Relaxed point defects in Li3TaO4 (C2/c)

Each is one defect in a periodic cell, named by the atoms that it adds and removes. Nearby atoms may have rearranged, and its site needn't be the most stable one. Unless it was free, the lattice is the bulk crystal's, which may come from another functional.

Li in place of one O atom (Li49O63Ta16, charge +1), loosely relaxed in r2SCAN:
128
Lattice="-4.2656 0 -8.2578 8.4813 -8.4954 -0.0086 -8.4813 -8.4954 0.0086" pbc="T T T"
O -0.122 -5.437 -7.43
O -4.202 -5.208 -7.357
O -4.268 -13.683 -7.322
Li -2.091 -13.75 -7.311
O -4.254 -9.664 -7.283
Li -6.324 -9.492 -7.32
Li 2.151 -9.511 -7.32
O -8.516 -9.439 -7.327
O -0.015 -9.421 -7.336
O -8.491 -5.412 -7.281
Ta -4.12 -3.058 -7.258
O -4.232 -1.174 -7.296
Li -4.44 -16.098 -7.216
Li -0.216 -11.892 -7.238
O -2.253 -11.687 -7.173
Ta -4.133 -11.545 -7.235
Li -4.425 -7.635 -7.23
O -6.486 -7.431 -7.183
O 1.982 -7.416 -7.177
Ta -8.364 -7.29 -7.219
Ta 0.101 -7.324 -7.221
Li -6.381 -5.306 -7.165
O -2.221 -3.248 -7.241
Li -6.387 -13.787 -7.145
O -6.289 -11.674 -7.134
Li -8.487 -11.553 -7.15
Li -2.144 -9.571 -7.135
Li -10.627 -9.522 -7.141
O -2.036 -7.471 -7.105
O -10.504 -7.435 -7.121
O -6.23 -3.216 -7.143
Li -2.263 -5.406 -7.006
Li -4.275 -13.794 -5.276
O -4.41 -11.708 -5.265
O -8.64 -7.437 -5.258
O -0.145 -7.443 -5.265
O -4.366 -3.207 -5.291
Ta -2.297 -15.786 -5.161
Li -1.971 -11.869 -5.17
O 0.084 -11.686 -5.238
Ta 1.963 -11.556 -5.184
Li -0.023 -9.575 -5.249
Li -8.498 -9.516 -5.223
Li 2.268 -7.652 -5.183
Li -6.194 -7.61 -5.181
O -4.17 -7.452 -5.2
O 4.301 -7.433 -5.218
Li -4.274 -5.312 -5.215
Li -1.97 -3.363 -5.19
O 0.064 -3.16 -5.214
O -2.169 -13.903 -5.106
Li -0.071 -13.75 -5.089
Ta -6.522 -11.533 -5.142
O 2.093 -9.67 -5.133
O -6.4 -9.644 -5.118
Li -4.33 -9.516 -5.064
O -2.144 -9.451 -5.053
Li 4.171 -9.516 -5.098
Ta -2.294 -7.348 -5.121
O -2.164 -5.446 -5.092
O -6.382 -5.184 -5.073
Li -0.094 -5.245 -5.078
O 2.015 -5.158 -5.098
O -2.159 -0.933 -5.081
O -2.125 -16.064 -3.199
O -6.361 -11.794 -3.207
O 2.127 -11.81 -3.219
O -2.116 -7.591 -3.174
Li -8.452 -7.467 -3.195
Li 0.039 -7.519 -3.175
O -6.364 -7.325 -3.165
Li -4.19 -3.249 -3.204
O -2.125 -3.09 -3.181
Li -2.234 -13.608 -3.123
Li -4.222 -11.783 -3.13
O -2.127 -11.606 -3.141
Ta -1.981 -9.732 -3.079
Li 1.929 -9.425 -3.1
Li -6.573 -9.284 -3.145
Li 4.202 -7.497 -3.051
O 2.111 -7.359 -3.105
Ta 2.208 -5.49 -3.119
Ta -6.231 -5.444 -3.108
O -4.348 -5.316 -3.054
Li -2.324 -5.123 -3.101
Li -0.109 -3.272 -3.122
Ta -1.986 -1.206 -3.115
O -4.396 -13.832 -2.97
O 0.116 -13.795 -3.009
Li 0.008 -11.704 -3.011
O -8.591 -9.558 -3.046
O -4.124 -9.554 -3.007
O -0.105 -9.586 -3.04
O 4.359 -9.565 -3.015
Li -4.26 -7.438 -3.009
O 0.092 -5.333 -3.042
Li 1.743 -2.842 -1.458
Li 4.653 -5.628 -1.188
O -2.005 -13.837 -1.107
O 1.99 -13.798 -1.142
Li 2.111 -11.7 -1.119
Ta -4.412 -9.662 -1.055
Ta 4.098 -9.719 -1.053
O 2.217 -9.587 -1.091
O 6.233 -9.553 -1.145
O -6.297 -9.507 -1.122
O -2.273 -9.549 -1.128
Li 6.413 -7.504 -1.112
Li -2.146 -7.442 -1.122
Ta -0.124 -5.468 -1.064
O -2.027 -5.306 -1.128
O -0.015 -15.83 -0.976
Ta -0.125 -13.945 -1.031
O 4.229 -11.593 -0.984
O -4.277 -11.546 -0.957
Li 0.172 -9.406 -1.035
O 4.233 -7.579 -0.955
O 0.016 -7.344 -0.982
Li -4.066 -5.123 -1.042
Li -2.169 -3.263 -0.963
O -0.052 -3.31 -0.963
Li 0.107 -0.802 -1.034
Li -2.229 -11.782 -0.94
O -0.022 -11.817 -0.937
O -4.269 -7.56 -0.934
Li 2.041 -7.606 -0.937
Li -6.43 -7.478 -0.94
Li 3.047 -4.31 -0.298

Li in place of one O atom (Li49O63Ta16, charge +3), loosely relaxed in r2SCAN:
128
Lattice="-4.2656 0 -8.2578 8.4813 -8.4954 -0.0086 -8.4813 -8.4954 0.0086" pbc="T T T"
O -4.262 -13.621 -7.35
Li -4.355 -16.101 -7.27
Li -2.095 -13.776 -7.284
Ta -4.081 -11.511 -7.264
O -4.257 -9.63 -7.289
Li 2.191 -9.47 -7.349
O -8.479 -9.397 -7.327
Li -6.362 -9.422 -7.311
O -0.008 -9.4 -7.322
O -8.479 -5.378 -7.289
O 0.013 -5.379 -7.272
O -4.25 -5.174 -7.328
Li -2.066 -5.228 -7.279
O -4.233 -1.141 -7.303
Li -6.37 -13.784 -7.217
Li -8.706 -11.861 -7.243
Li -0.118 -11.856 -7.214
O -6.28 -11.65 -7.187
O -2.209 -11.646 -7.201
Li -4.466 -7.538 -7.176
O -6.477 -7.388 -7.177
O 2.021 -7.4 -7.225
Ta -8.359 -7.261 -7.237
Ta 0.133 -7.258 -7.221
O -2.234 -3.167 -7.185
Ta -4.115 -3.016 -7.231
Li -10.603 -9.508 -7.14
Li -2.103 -9.525 -7.082
O -10.505 -7.405 -7.133
O -1.993 -7.419 -7.11
Li -6.38 -5.279 -7.121
O -6.249 -3.157 -7.141
Li 2.372 -7.603 -5.384
Li -4.288 -13.802 -5.263
O -4.411 -11.67 -5.298
Ta -6.519 -11.481 -5.305
O -8.633 -7.402 -5.271
O -4.381 -3.16 -5.274
Ta -2.279 -15.755 -5.178
Li -1.983 -11.869 -5.217
O 0.081 -11.653 -5.235
Ta 1.964 -11.509 -5.192
Li -8.513 -9.491 -5.247
Li 0.02 -9.477 -5.215
Li 4.243 -9.474 -5.155
Li -6.211 -7.578 -5.167
O -4.159 -7.392 -5.211
O -0.109 -7.412 -5.247
O 4.31 -7.406 -5.211
Ta -2.283 -7.255 -5.157
Li -4.256 -5.256 -5.24
Li -1.947 -3.356 -5.17
O 0.101 -3.176 -5.199
O -2.166 -13.873 -5.127
Li -0.049 -13.771 -5.143
O -6.399 -9.625 -5.141
O 2.127 -9.608 -5.106
Li -4.316 -9.446 -5.109
O -2.141 -9.397 -5.077
O -2.135 -5.378 -5.101
Li -0.04 -5.264 -5.071
O -6.383 -5.115 -5.061
O -2.147 -0.898 -5.08
O 2.102 -5.159 -5.005
Li -0.26 -11.927 -3.323
O -2.089 -16.014 -3.204
O -6.296 -11.668 -3.155
O 2.122 -11.713 -3.194
Li -4.12 -11.594 -3.233
O -2.15 -11.574 -3.195
Li 2.48 -9.583 -3.235
Li -8.439 -7.45 -3.201
O -2.121 -7.545 -3.196
Li -0.153 -7.465 -3.155
O -6.342 -7.295 -3.168
Li -4.161 -3.23 -3.197
O -2.099 -3.046 -3.157
Li -2.334 -13.647 -3.106
Ta -2.013 -9.681 -3.132
O -8.578 -9.533 -3.052
Li -6.539 -9.317 -3.104
Ta -6.224 -5.425 -3.103
Li -2.361 -5.065 -3.119
Ta 2.251 -5.031 -3.051
Ta -1.978 -1.156 -3.124
O -4.398 -13.911 -3.035
O 0.127 -13.78 -3.027
O -4.109 -9.531 -3.012
O -0.127 -9.524 -3.009
O 4.371 -9.481 -3.016
Li -4.255 -7.423 -3.027
O 0.261 -5.432 -3.018
O -4.348 -5.258 -3.049
Li -0.062 -3.075 -3.023
Li 4.486 -7.35 -2.903
Li 1.014 -10.622 -2.037
O 2.26 -9.507 -1.215
O 6.229 -9.507 -1.152
Li -2.2 -7.365 -1.16
Ta -0.144 -13.928 -1.055
O -2.023 -13.778 -1.107
O 1.992 -13.785 -1.141
O -6.256 -9.523 -1.083
O -2.24 -9.514 -1.14
Li 6.408 -7.44 -1.079
O -1.999 -5.29 -1.142
O 2.025 -5.34 -1.132
Li 0.203 -0.822 -1.056
O -0.006 -15.799 -0.996
O 0 -11.766 -0.969
Li -2.208 -11.731 -0.984
O -4.274 -11.553 -1
O 4.275 -11.554 -0.974
Ta -4.378 -9.662 -1.027
Ta 4.152 -9.664 -1.006
Li -6.399 -7.452 -0.954
O -0.006 -7.317 -0.969
Ta -0.135 -5.436 -1.005
Li -4.01 -5.143 -1.05
Li 4.413 -5.141 -1.018
O 0.033 -3.328 -0.961
Li -2.161 -3.221 -0.977
Li 2.123 -3.057 -0.963
Li 2.411 -11.941 -0.871
Li -0.269 -9.162 -0.902
O -4.247 -7.528 -0.948
O 4.218 -7.527 -0.932
Li 2.004 -7.541 -0.737

Li in place of one O atom (Li49O63Ta16, charge -1), loosely relaxed in r2SCAN:
128
Lattice="-4.2656 0 -8.2578 8.4813 -8.4954 -0.0086 -8.4813 -8.4954 0.0086" pbc="T T T"
O -0.147 -5.451 -7.462
O -0.042 -9.431 -7.355
O -4.255 -13.723 -7.344
Li -2.097 -13.75 -7.318
O -4.238 -9.675 -7.292
Li 2.115 -9.498 -7.297
O -8.475 -9.433 -7.303
O -8.483 -5.415 -7.28
O -4.201 -5.193 -7.347
O -4.268 -1.156 -7.261
Li -4.485 -16.096 -7.212
Li -6.392 -13.794 -7.171
Li -0.24 -11.888 -7.242
O -6.239 -11.709 -7.172
O -2.276 -11.707 -7.191
Ta -4.187 -11.558 -7.237
Li -6.32 -9.561 -7.162
Li -2.173 -9.577 -7.165
Li -4.414 -7.646 -7.244
O -6.462 -7.423 -7.166
O 1.956 -7.45 -7.234
Ta -8.338 -7.296 -7.2
Ta 0.077 -7.334 -7.243
Li -6.367 -5.305 -7.181
O -2.251 -3.212 -7.239
Ta -4.149 -3.038 -7.224
Li -8.284 -11.566 -7.136
Li -10.606 -9.534 -7.125
O -2.058 -7.478 -7.105
O -10.479 -7.437 -7.119
O -6.259 -3.223 -7.122
Li -2.271 -5.429 -7.038
Li -4.306 -13.837 -5.255
O -4.371 -11.759 -5.253
Li -0.027 -9.559 -5.251
O -0.167 -7.457 -5.285
O -4.402 -3.213 -5.264
Ta -2.286 -15.791 -5.165
Li -2.015 -11.861 -5.181
O 0.062 -11.696 -5.226
Ta 1.941 -11.555 -5.161
Li -8.352 -9.607 -5.212
Li -6.183 -7.743 -5.152
O -4.177 -7.466 -5.197
O -8.621 -7.44 -5.248
O 4.314 -7.417 -5.241
Li -4.275 -5.319 -5.221
O 1.978 -5.349 -5.24
Li -1.892 -3.391 -5.211
O 0.097 -3.236 -5.199
O -2.152 -13.908 -5.104
Li -0.076 -13.753 -5.081
O -6.359 -9.712 -5.127
O 2.064 -9.677 -5.146
Li 4.11 -9.456 -5.104
Ta -2.302 -7.36 -5.13
Li 2.21 -7.378 -5.122
O -2.173 -5.457 -5.108
Li -0.064 -5.277 -5.082
O -6.388 -5.195 -5.072
O -2.17 -0.928 -5.092
Ta -6.469 -11.755 -5.027
Li -4.391 -9.564 -5.042
O -2.145 -9.458 -5.046
O -2.125 -16.064 -3.209
O 2.116 -11.841 -3.208
Li -6.545 -9.479 -3.178
Li 1.933 -9.267 -3.163
O -2.12 -7.588 -3.177
Li -8.423 -7.52 -3.197
Li 0.14 -7.451 -3.211
O -6.352 -7.359 -3.154
O 2.105 -7.321 -3.179
Li -4.195 -3.264 -3.212
O -2.14 -3.084 -3.202
Li -2.284 -13.599 -3.128
Li -4.184 -11.746 -3.088
O -2.11 -11.596 -3.129
Ta -1.965 -9.714 -3.064
Li 4.056 -7.418 -3.104
Ta -6.229 -5.481 -3.116
O -4.347 -5.332 -3.059
Ta 2.182 -5.247 -3.102
Li -2.262 -5.119 -3.099
Li -0.087 -3.2 -3.1
Ta -2.009 -1.202 -3.137
O 0.126 -13.821 -3.019
O -4.397 -13.747 -2.972
Li 0.009 -11.71 -3
O -6.441 -11.543 -3.046
O -8.618 -9.551 -3.041
O -4.109 -9.559 -2.981
O -0.092 -9.576 -3.047
O 4.338 -9.562 -3.038
Li -4.251 -7.459 -3.003
O 0.065 -5.255 -3.039
Li 1.713 -2.834 -1.312
O 6.209 -9.554 -1.164
Li 2.072 -7.491 -1.214
Li 4.625 -5.623 -1.207
O -2.01 -13.856 -1.125
O 1.986 -13.827 -1.148
Li 2.092 -11.713 -1.12
Ta 4.074 -9.713 -1.08
O 2.2 -9.584 -1.121
O -2.244 -9.536 -1.124
Li 6.38 -7.515 -1.132
Li -2.096 -7.41 -1.117
Ta -0.091 -5.452 -1.061
O -2.022 -5.289 -1.131
Li -4.033 -5.137 -1.053
O -0.021 -15.856 -0.984
Ta -0.129 -13.969 -1.041
O -0.016 -11.848 -0.955
O 4.216 -11.593 -0.997
Ta -4.393 -9.656 -1.028
O -6.275 -9.493 -1.033
Li 0.196 -9.35 -1.036
O 4.217 -7.583 -0.979
O 0.01 -7.326 -0.993
Li -2.173 -3.267 -0.955
Li 0.079 -0.828 -1.028
Li -2.192 -11.78 -0.94
O -4.22 -11.533 -0.912
O -4.243 -7.559 -0.921
Li -6.426 -7.498 -0.931
O -0.111 -3.257 -0.915
Li 3.061 -4.258 -0.263

Li in place of one O atom (Li49O63Ta16, charge -3), loosely relaxed in r2SCAN:
128
Lattice="-4.2656 0 -8.2578 8.4813 -8.4954 -0.0086 -8.4813 -8.4954 0.0086" pbc="T T T"
O -0.085 -5.485 -7.467
Li -6.257 -5.281 -7.36
O -4.222 -13.703 -7.34
Li -2.09 -13.732 -7.309
O -4.239 -9.671 -7.26
Li 2.182 -9.538 -7.336
O -8.469 -9.384 -7.293
O -0.027 -9.446 -7.336
Li -4.449 -7.583 -7.291
O -8.5 -5.389 -7.264
O -4.26 -1.15 -7.255
Li -4.454 -16.134 -7.225
Li -6.388 -13.765 -7.206
Li -8.684 -11.883 -7.206
Li -0.21 -11.881 -7.238
O -6.21 -11.704 -7.159
O -2.258 -11.696 -7.162
Ta -4.175 -11.558 -7.191
Li -2.178 -9.57 -7.159
O 2.018 -7.475 -7.241
Ta 0.151 -7.379 -7.186
Ta -8.319 -7.261 -7.192
O -4.238 -5.104 -7.25
Ta -4.115 -3.075 -7.222
Li -6.349 -9.582 -7.121
Li -10.63 -9.543 -7.104
O -2.016 -7.462 -7.127
O -10.479 -7.419 -7.108
O -6.454 -7.417 -7.131
Li -2.259 -5.157 -7.083
O -6.272 -3.164 -7.128
O -2.223 -3.132 -7.113
O -0.151 -7.458 -5.267
Li -4.294 -5.285 -5.256
O 2.035 -5.311 -5.312
Ta -2.283 -15.773 -5.158
Li -2 -11.879 -5.161
O -4.375 -11.751 -5.219
O 0.063 -11.687 -5.213
Ta 1.958 -11.544 -5.176
Li -8.37 -9.629 -5.248
Li -0.035 -9.583 -5.23
O -8.616 -7.417 -5.237
O -4.189 -7.446 -5.214
O 4.32 -7.406 -5.232
Ta -2.316 -7.309 -5.184
O -4.42 -3.167 -5.226
O 0.068 -3.22 -5.234
O -2.142 -13.894 -5.083
Li -4.383 -13.84 -5.14
Li -0.064 -13.737 -5.073
O -6.38 -9.725 -5.112
O 2.053 -9.663 -5.135
Li 4.121 -9.469 -5.107
O -2.159 -9.439 -5.072
Li -6.196 -7.743 -5.129
Li 2.27 -7.36 -5.101
O -2.175 -5.425 -5.139
Li -0.056 -5.268 -5.081
O -6.397 -5.176 -5.058
Li -1.913 -3.372 -5.132
O -2.158 -0.9 -5.06
Ta -6.516 -11.779 -5.026
Li -4.412 -9.544 -5.049
O -2.119 -16.034 -3.189
O 2.11 -11.817 -3.196
Li 1.914 -9.305 -3.197
O -2.127 -7.57 -3.219
Li -8.405 -7.511 -3.179
Li 0.071 -7.443 -3.209
O 2.074 -7.368 -3.205
O -0.052 -5.238 -3.174
Li -4.163 -3.275 -3.203
O -2.127 -3.05 -3.168
Li -2.382 -13.62 -3.104
Li -4.248 -11.761 -3.139
O -2.129 -11.575 -3.137
Ta -1.996 -9.687 -3.099
O -0.115 -9.578 -3.066
Li -6.538 -9.547 -3.139
O -6.349 -7.337 -3.139
Ta -6.218 -5.451 -3.111
O -4.343 -5.317 -3.062
Ta -1.996 -1.169 -3.101
O 0.13 -13.796 -3.008
Li -0.005 -11.694 -3.016
O -6.425 -11.576 -3.048
O 4.34 -9.553 -3.02
O -8.603 -9.533 -3.017
O -4.114 -9.519 -2.973
Li -4.226 -7.426 -2.995
Li 4.053 -7.298 -3.024
Ta 2.032 -5.292 -3.012
Li -2.071 -5.146 -3.016
Li -0.031 -3.17 -2.99
O -4.405 -13.752 -2.91
Li 1.824 -7.732 -1.352
O -1.997 -13.794 -1.097
O 1.989 -13.797 -1.138
Li -3.797 -13.314 -1.137
Li 2.079 -11.695 -1.112
Ta 4.066 -9.714 -1.077
O 2.181 -9.623 -1.115
O -2.215 -9.533 -1.131
O 6.194 -9.519 -1.148
Li 6.325 -7.433 -1.146
Li -2.013 -7.246 -1.143
Ta 0.182 -5.429 -1.142
O -2.006 -5.279 -1.079
Li -3.924 -5.137 -1.063
Li 2.083 -3.136 -1.14
O -0.006 -15.836 -0.987
Ta -0.115 -13.949 -1.034
O 4.217 -11.591 -0.991
Ta -4.368 -9.632 -0.998
O -6.246 -9.502 -1.022
Li 0.044 -9.388 -1.014
O -0.007 -7.348 -1.018
Li -2.119 -3.357 -0.973
Li 0.2 -0.903 -1.01
O -0.009 -11.808 -0.934
Li -2.082 -11.613 -0.901
O -4.195 -11.505 -0.921
O 4.156 -7.604 -0.934
Li -6.404 -7.481 -0.931
O -4.235 -7.529 -0.912
O 0.003 -3.249 -0.919
Li 3.068 -6.07 -0.656

Li in place of one O atom (Li49O63Ta16, charge +2, atomic moments summing to 0.4 μB), loosely relaxed in r2SCAN:
128
Lattice="-4.2656 0 -8.2578 8.4813 -8.4954 -0.0086 -8.4813 -8.4954 0.0086" pbc="T T T"
Li -4.387 -16.1 -7.253
Li -2.093 -13.768 -7.28
O -4.245 -13.628 -7.348
Ta -4.097 -11.503 -7.255
O -4.253 -9.622 -7.296
Li -6.359 -9.452 -7.281
Li 2.19 -9.457 -7.322
O -8.478 -9.398 -7.329
O -0.005 -9.398 -7.323
O -8.478 -5.381 -7.282
O 0.007 -5.377 -7.287
O -4.255 -5.159 -7.33
Li -2.079 -5.231 -7.297
O -4.233 -1.139 -7.294
Li -6.363 -13.773 -7.174
Li -8.701 -11.857 -7.242
Li -0.116 -11.853 -7.203
O -6.253 -11.655 -7.165
O -2.215 -11.651 -7.199
Li -4.461 -7.523 -7.186
O -6.473 -7.396 -7.172
O 2.017 -7.395 -7.206
Ta -8.35 -7.264 -7.237
Ta 0.13 -7.257 -7.229
O -2.233 -3.165 -7.19
Ta -4.11 -3.022 -7.231
Li -10.605 -9.515 -7.145
Li -2.118 -9.516 -7.114
O -10.491 -7.41 -7.133
O -2.003 -7.416 -7.124
Li -6.373 -5.271 -7.119
O -6.251 -3.15 -7.122
Li -4.275 -13.789 -5.278
O -4.381 -11.66 -5.295
Li -8.499 -9.509 -5.251
Li 2.335 -7.502 -5.288
O -8.62 -7.41 -5.27
O -0.125 -7.405 -5.258
O -4.385 -3.155 -5.265
Ta -2.268 -15.764 -5.173
Li -2.001 -11.863 -5.218
O 0.086 -11.651 -5.224
Ta -6.526 -11.524 -5.239
Ta 1.97 -11.495 -5.168
Li 0.013 -9.478 -5.23
Li 4.231 -9.461 -5.158
Li -6.205 -7.604 -5.165
O -4.157 -7.399 -5.213
O 4.327 -7.399 -5.229
Ta -2.279 -7.254 -5.164
Li -4.258 -5.258 -5.244
Li -1.941 -3.354 -5.175
O 0.088 -3.169 -5.234
O -2.147 -13.879 -5.128
Li -0.041 -13.768 -5.142
O -6.389 -9.643 -5.133
O 2.12 -9.598 -5.107
Li -4.323 -9.462 -5.107
O -2.138 -9.399 -5.082
O -2.146 -5.376 -5.111
Li -0.045 -5.252 -5.068
O 2.118 -5.154 -5.059
O -6.38 -5.118 -5.059
O -2.145 -0.901 -5.082
Li -0.261 -11.932 -3.314
O -2.094 -16.02 -3.202
O -6.348 -11.768 -3.197
O 2.118 -11.74 -3.184
Li -4.155 -11.648 -3.22
O -2.148 -11.572 -3.193
Li 2.423 -9.33 -3.232
Li -8.432 -7.458 -3.196
O -2.116 -7.545 -3.203
Li -0.06 -7.444 -3.178
O -6.341 -7.307 -3.166
Li -4.171 -3.219 -3.195
O -2.107 -3.049 -3.159
Li -2.324 -13.643 -3.104
Ta -2.008 -9.68 -3.137
O -8.575 -9.537 -3.053
Li -6.541 -9.345 -3.111
Ta -6.218 -5.43 -3.107
Ta 2.28 -5.25 -3.057
Li -2.331 -5.066 -3.119
Ta -1.966 -1.167 -3.128
O -4.339 -13.85 -3.03
O 0.13 -13.791 -3.024
O -4.108 -9.535 -3.012
O -0.122 -9.537 -3.01
O 4.363 -9.486 -3.012
Li -4.254 -7.429 -3.032
O -4.344 -5.265 -3.048
O 0.164 -5.309 -3.004
Li -0.025 -3.14 -3.025
Li 4.432 -7.354 -2.936
Li 1.035 -10.628 -2.053
O 2.252 -9.521 -1.185
O 6.233 -9.516 -1.152
Li -2.192 -7.368 -1.163
O -2.015 -13.777 -1.1
O 2.001 -13.791 -1.139
O -6.256 -9.532 -1.093
O -2.239 -9.514 -1.144
Li 6.398 -7.436 -1.094
O -2.027 -5.282 -1.114
O 2.014 -5.342 -1.133
Li 0.197 -0.838 -1.05
O -0.005 -15.803 -0.991
Ta -0.136 -13.929 -1.049
O 0.006 -11.773 -0.971
Li -2.186 -11.723 -0.966
O -4.261 -11.555 -0.994
O 4.274 -11.556 -0.967
Ta -4.38 -9.671 -1.03
Ta 4.144 -9.666 -1.007
Li -6.401 -7.46 -0.953
O -0.029 -7.297 -0.976
Ta -0.159 -5.412 -1.034
Li -4.015 -5.137 -1.046
Li 4.439 -5.11 -1.02
Li -2.167 -3.212 -0.957
Li 2.116 -3.099 -1.045
Li 2.402 -11.933 -0.864
Li -0.266 -9.152 -0.908
O -4.245 -7.534 -0.948
O 4.234 -7.536 -0.936
O 0.011 -3.302 -0.95
Li 2.003 -7.518 -0.804

Li in place of one O atom (Li49O63Ta16, charge -2, atomic moments summing to 0.7 μB), loosely relaxed in r2SCAN:
128
Lattice="-4.2656 0 -8.2578 8.4813 -8.4954 -0.0086 -8.4813 -8.4954 0.0086" pbc="T T T"
O -0.044 -9.447 -7.356
O -0.119 -5.462 -7.445
O -4.263 -13.718 -7.349
Li -2.104 -13.748 -7.32
O -4.24 -9.677 -7.295
Li 2.129 -9.527 -7.297
O -8.475 -9.427 -7.3
Li -4.422 -7.613 -7.265
O -8.491 -5.409 -7.278
Li -6.297 -5.299 -7.294
O -4.263 -5.152 -7.273
Li -4.495 -16.123 -7.209
Li -6.413 -13.788 -7.185
Li -0.224 -11.89 -7.243
O -6.25 -11.701 -7.171
O -2.281 -11.708 -7.193
Ta -4.194 -11.561 -7.237
Li -2.176 -9.581 -7.165
Li -6.316 -9.549 -7.165
O 1.957 -7.468 -7.234
O -6.46 -7.432 -7.158
Ta -8.33 -7.282 -7.2
Ta 0.079 -7.341 -7.242
O -2.237 -3.206 -7.212
Ta -4.141 -3.081 -7.213
O -4.268 -1.17 -7.249
Li -8.303 -11.521 -7.131
Li -10.634 -9.537 -7.125
O -2.053 -7.497 -7.101
O -10.481 -7.434 -7.119
Li -2.337 -5.454 -7.068
O -6.277 -3.19 -7.118
O -4.378 -11.753 -5.254
O -0.165 -7.468 -5.285
O 2.006 -5.329 -5.269
Ta -2.291 -15.785 -5.167
Li -4.357 -13.84 -5.196
Li -2.024 -11.86 -5.177
O 0.054 -11.697 -5.217
Ta 1.94 -11.56 -5.162
Li -8.355 -9.598 -5.211
Li -0.028 -9.564 -5.246
Li -6.179 -7.739 -5.15
O -4.179 -7.474 -5.195
O -8.624 -7.435 -5.248
O 4.31 -7.421 -5.241
Li -4.29 -5.318 -5.233
Li -1.889 -3.415 -5.206
O -4.411 -3.199 -5.242
O 0.095 -3.215 -5.213
O -2.151 -13.904 -5.106
Li -0.075 -13.75 -5.078
O -6.364 -9.713 -5.13
O 2.053 -9.68 -5.129
Li 4.106 -9.473 -5.116
Ta -2.303 -7.356 -5.131
Li 2.204 -7.356 -5.121
O -2.181 -5.461 -5.125
Li -0.055 -5.275 -5.103
O -6.399 -5.192 -5.058
O -2.167 -0.92 -5.092
Ta -6.477 -11.758 -5.028
Li -4.393 -9.565 -5.043
O -2.15 -9.467 -5.042
O -2.126 -16.059 -3.21
O 2.109 -11.845 -3.196
Li -6.545 -9.48 -3.178
Li 1.924 -9.265 -3.162
O -2.117 -7.591 -3.18
Li -8.424 -7.518 -3.196
O -6.355 -7.359 -3.15
Li 0.125 -7.44 -3.198
O 2.095 -7.331 -3.186
Li -4.175 -3.286 -3.212
O -2.132 -3.079 -3.209
Li -2.347 -13.595 -3.132
Li -4.209 -11.769 -3.075
O -2.126 -11.595 -3.123
O -6.429 -11.537 -3.061
Ta -1.972 -9.712 -3.058
Li 4.041 -7.395 -3.119
Ta -6.226 -5.477 -3.106
O -4.347 -5.338 -3.053
Ta 2.119 -5.265 -3.067
O 0.014 -5.237 -3.136
Li -2.136 -5.14 -3.053
Li -0.086 -3.201 -3.1
Ta -2.01 -1.199 -3.138
O 0.118 -13.825 -3.015
O -4.407 -13.75 -3.006
Li -0.001 -11.715 -3.002
O -0.098 -9.583 -3.04
O 4.342 -9.564 -3.038
O -8.615 -9.547 -3.044
O -4.117 -9.548 -2.979
Li -4.242 -7.445 -3
Li 1.751 -2.85 -1.313
O 6.213 -9.553 -1.167
Li 2.079 -7.485 -1.212
Li 4.585 -5.643 -1.235
O -2.03 -13.862 -1.125
O 1.967 -13.83 -1.141
Li 2.091 -11.718 -1.119
Ta 4.08 -9.724 -1.081
O 2.205 -9.597 -1.121
O -2.251 -9.535 -1.119
Li 6.376 -7.521 -1.128
Li -2.033 -7.311 -1.123
Ta 0.075 -5.427 -1.099
O -1.986 -5.29 -1.102
Li -3.945 -5.142 -1.061
O -0.029 -15.862 -0.98
Ta -0.145 -13.975 -1.045
O -0.031 -11.852 -0.956
O 4.221 -11.601 -1.003
Ta -4.392 -9.643 -1.026
O -6.277 -9.488 -1.033
Li 0.204 -9.319 -1.034
O 4.218 -7.592 -0.979
O 0.047 -7.324 -1
Li -2.132 -3.324 -0.962
Li 0.087 -0.859 -1.011
Li -2.212 -11.783 -0.94
O -4.236 -11.526 -0.905
O -4.248 -7.552 -0.917
Li -6.433 -7.492 -0.927
O -0.072 -3.243 -0.917
Li 3.071 -4.275 -0.223
